Relaxed point defects in Sc3TiHf2C4 (P-3m1)

Each is one defect in a periodic cell, named by the atoms that it adds and removes. Nearby atoms may have rearranged, and its site needn't be the most stable one. Unless it was free, the lattice is the bulk crystal's, which may come from another functional.

O in place of one C atom (C23Hf12OSc18Ti6), relaxed in r2SCAN:
60
Lattice="6.5442 0 -8.0372 -3.2721 5.6675 -8.0372 3.2721 5.6675 8.0372" pbc="T T T"
Hf 3.272 5.668 -12.053
C 3.267 3.726 -10.669
C 1.588 6.635 -10.668
C 4.963 6.644 -10.692
Sc 1.612 4.711 -9.467
Sc 4.921 4.708 -9.466
Sc 3.265 7.574 -9.462
Sc 4.887 0.954 -6.607
Sc 3.274 3.755 -6.607
Sc -1.629 6.617 -6.594
Sc 1.628 6.616 -6.594
Sc 4.929 6.621 -6.608
Sc 6.541 9.423 -6.608
Ti 0.001 3.778 -6.415
Ti 6.543 3.778 -6.415
Ti 3.272 9.447 -6.415
C 3.272 1.889 -5.39
C 6.572 1.937 -5.402
C -1.58 4.724 -5.403
C 1.581 4.724 -5.402
C 4.956 4.695 -5.411
O 0 7.557 -5.448
C 3.243 7.605 -5.403
C 6.544 7.557 -5.391
C 4.86 10.363 -5.411
Hf 3.279 0.008 -4.019
Hf 1.64 2.824 -4.019
Hf 4.898 2.835 -4.019
Hf 8.123 2.867 -3.976
Hf 0 5.601 -3.976
Hf 3.272 5.667 -4.016
Hf 6.537 5.675 -4.021
Hf 1.693 8.534 -3.976
Hf 4.918 8.504 -4.021
Hf 8.177 8.492 -4.021
C 0.001 3.795 -2.658
C 6.558 3.769 -2.658
C 1.581 6.644 -2.654
C 0 9.382 -2.654
C 3.257 9.438 -2.658
C 1.68 0.975 -2.63
C 3.277 3.725 -2.63
C 4.956 6.634 -2.632
C 8.137 6.642 -2.632
Ti 3.272 1.889 -1.621
Ti 0 7.557 -1.641
Ti 6.544 7.557 -1.628
Sc 0.002 1.916 -1.43
Sc 1.625 4.708 -1.425
Sc 4.93 4.708 -1.43
Sc 8.161 4.719 -1.429
Sc 3.278 7.575 -1.429
Sc 1.655 10.388 -1.425
Sc 3.273 3.769 1.443
Sc 1.618 6.626 1.429
Sc 4.927 6.625 1.43
C 1.609 4.674 2.634
C 4.935 4.675 2.635
C 3.272 7.612 2.626
Hf 3.273 5.668 4.021
